Relaxed point defects in BaSiO3 (P212121)

Each is one defect in a periodic cell, named by the atoms that it adds and removes. Nearby atoms may have rearranged, and its site needn't be the most stable one. Unless it was free, the lattice is the bulk crystal's, which may come from another functional.

One interstitial H atom (Ba16HO48Si16, charge +1), loosely relaxed in r2SCAN:
81
Lattice="9.1772 -5.6182 0 -9.1772 -5.6182 0 0 0 -12.4744" pbc="T T T"
O -0.802 -10.17 -11.98
O 3.809 -4.05 -11.977
O -0.809 -4.372 -11.949
O -5.411 -4.33 -11.937
Si 0.821 -4.437 -11.602
Si 5.398 -4.418 -11.627
Si 0.805 -10.169 -11.536
O 1.213 -5.99 -11.502
O 5.543 -6.013 -11.488
Si -3.797 -4.523 -11.536
O -3.552 -6.052 -11.141
O -8.038 -6.035 -11.062
Ba -1.207 -7.353 -10.711
Ba -1.301 -1.71 -10.712
Ba 3.33 -7.375 -10.593
O 1.076 -8.991 -10.49
Ba -5.858 -7.412 -10.458
O -3.352 -9.109 -10.397
O 1.075 -3.475 -10.352
O -3.468 -3.398 -10.448
O -1.104 -6.223 -8.355
O 8.031 -6.222 -8.343
O 3.473 -6.146 -8.302
O -5.666 -6.074 -8.192
Ba 1.247 -10.15 -8.062
Ba -3.347 -4.537 -8.041
Ba 1.221 -4.492 -7.962
Ba 5.843 -4.485 -7.987
O 3.472 -3.101 -7.701
O 3.494 -8.757 -7.509
O -1.068 -8.805 -7.405
O -1.137 -3.184 -7.377
Si -5.384 -7.252 -7.153
Si -0.786 -7.245 -7.163
Si 3.791 -7.224 -7.158
Si -0.826 -1.626 -7.154
O 0.83 -7.088 -6.793
O 5.409 -7.095 -6.783
O 0.805 -1.522 -6.806
O -3.772 -7.252 -6.747
O -6.083 -6.986 -5.673
O -1.472 -6.767 -5.721
O 3.121 -6.824 -5.687
O -1.479 -1.123 -5.704
Si -3.088 -6.752 -5.314
Si 1.5 -6.73 -5.313
Si 6.079 -6.72 -5.307
Si 1.478 -1.141 -5.33
O -7.921 -5.205 -5.019
O -3.46 -5.227 -5.009
O 1.212 -5.205 -4.917
O 5.739 -5.212 -4.891
Ba -1.024 -9.501 -4.516
Ba -1.094 -3.896 -4.51
Ba -5.64 -3.821 -4.423
Ba 3.54 -3.83 -4.396
O 1.175 -7.84 -4.209
O -3.374 -2.23 -4.207
O 1.091 -2.192 -4.185
O -3.32 -7.822 -4.146
O -1.124 -5.004 -2.081
O 7.932 -5.044 -2.131
O 3.37 -4.936 -1.999
Ba 1.119 -6.625 -1.866
Ba 5.564 -6.64 -1.867
O -5.758 -5.382 -1.943
Ba -3.228 -6.814 -1.77
Ba 0.75 -1.164 -1.837
O 3.389 -8.367 -1.663
H -5.817 -6.371 -1.681
O 3.39 -2.26 -1.48
O -0.995 -8.095 -1.205
O -1.37 -2.411 -1.193
Si 3.08 -3.757 -0.954
Si -1.434 -9.614 -0.939
Si -6.102 -4.113 -0.928
Si -1.533 -3.98 -0.917
O 1.484 -9.866 -0.564
O -3.131 -4.243 -0.557
O 6.118 -3.924 -0.58
O 1.474 -3.767 -0.527

One interstitial H atom (Ba16HO48Si16, charge -1), loosely relaxed in r2SCAN:
81
Lattice="9.1772 -5.6182 0 -9.1772 -5.6182 0 0 0 -12.4744" pbc="T T T"
O -5.419 -4.167 -12.072
O -0.799 -9.959 -11.951
O -0.786 -4.448 -11.925
O 3.791 -4.291 -11.901
Si 0.832 -10.053 -11.6
O -3.441 -6.125 -11.588
Si 0.832 -4.488 -11.564
Si 5.406 -4.456 -11.533
Si -3.9 -4.55 -11.417
O -8.019 -5.984 -11.344
O 1.194 -6.031 -11.301
O 5.674 -6.012 -11.257
Ba -1.238 -7.31 -10.79
Ba 3.382 -7.418 -10.653
Ba -5.77 -7.286 -10.684
Ba -1.221 -1.758 -10.703
O -3.249 -3.386 -10.464
O -3.434 -9.046 -10.351
O 1.116 -9.025 -10.406
O 1.12 -3.435 -10.39
H -4.833 -4.974 -10.115
O -1.162 -6.283 -8.37
O 3.477 -6.24 -8.317
O 8.098 -6.242 -8.295
O -5.865 -6.394 -8.21
Ba -3.41 -4.56 -8.065
Ba 1.254 -10.219 -8.039
Ba 5.864 -4.564 -7.982
Ba 1.25 -4.527 -8.015
O -1.133 -3.238 -7.456
O 3.455 -8.825 -7.417
O -1.079 -8.839 -7.34
O 3.523 -3.338 -7.252
Si -0.82 -7.266 -7.155
Si 3.769 -7.279 -7.135
Si -0.805 -1.702 -7.143
Si -5.432 -7.38 -7.041
O -3.806 -7.15 -6.752
O 5.389 -7.178 -6.761
O 0.798 -7.065 -6.795
O 0.809 -1.645 -6.735
O -1.496 -6.753 -5.721
O 3.088 -6.813 -5.691
O -1.49 -1.246 -5.697
O -6.088 -6.935 -5.577
Si -3.108 -6.738 -5.296
Si 1.468 -6.713 -5.313
Si 6.075 -6.745 -5.303
Si 1.458 -1.148 -5.277
O -8.001 -5.202 -5.077
O 5.777 -5.203 -5.004
O -3.452 -5.223 -4.912
O 1.185 -5.191 -4.912
Ba -1.06 -9.472 -4.421
Ba -1.09 -3.866 -4.426
Ba -5.676 -3.815 -4.392
Ba 3.555 -3.859 -4.338
O -3.358 -7.856 -4.184
O 1.134 -7.822 -4.212
O -3.404 -2.191 -4.15
O 1.091 -2.167 -4.1
O -5.874 -5.107 -2.101
O 7.971 -5.051 -2.062
O -1.196 -4.96 -2.059
O 3.421 -5.078 -1.993
Ba -3.544 -6.586 -1.811
Ba 1.038 -6.639 -1.834
Ba 5.65 -6.747 -1.724
Ba 1.046 -1.098 -1.718
O 3.351 -8.075 -1.639
O -1.183 -8.039 -1.318
O 3.429 -2.437 -1.34
Si -6.112 -3.917 -1.056
O -1.184 -2.399 -1.104
Si -1.492 -9.564 -0.941
Si -1.55 -3.95 -0.853
Si 3.123 -3.942 -0.907
O 1.457 -9.551 -0.588
O -3.148 -4.026 -0.503
O 1.5 -3.996 -0.533
O 6.078 -4.026 -0.518
